Relaxed crystal structures

LiBaAs (P63/mmc), relaxed in r2SCAN+rVV10:
{"group": "P6_3/mmc", "cell": {"a": 4.611, "c": 8.79}, "sites": [["Ba", "2a", 0, 0, 0], ["Li", "2d", "1/3", "2/3", 0.75], ["As", "2c", "1/3", "2/3", 0.25]]}

CsBaAs (F-43m), relaxed in r2SCAN+rVV10:
{"group": "F-43m", "cell": {"a": 8.063}, "sites": [["As", "4a", 0, 0, 0], ["Ba", "4c", 0.25, 0.25, 0.25], ["Cs", "4d", 0.75, 0.75, 0.75]]}

K2BaSrAs2 (R3m), relaxed in r2SCAN+rVV10:
{"group": "R3m", "cell": {"a": 5.405, "c": 26.497}, "sites": [["As", "3a", 0, 0, 0], ["Ba", "3a", 0, 0, 0.1278], ["K", "3a", 0, 0, 0.3765], ["As", "3a", 0, 0, 0.5043], ["Sr", "3a", 0, 0, 0.626], ["K", "3a", 0, 0, 0.8773]]}

NaBaAs (F-43m), relaxed in r2SCAN+rVV10:
{"group": "F-43m", "cell": {"a": 7.453}, "sites": [["As", "4a", 0, 0, 0], ["Ba", "4c", 0.25, 0.25, 0.25], ["Na", "4d", 0.75, 0.75, 0.75]]}
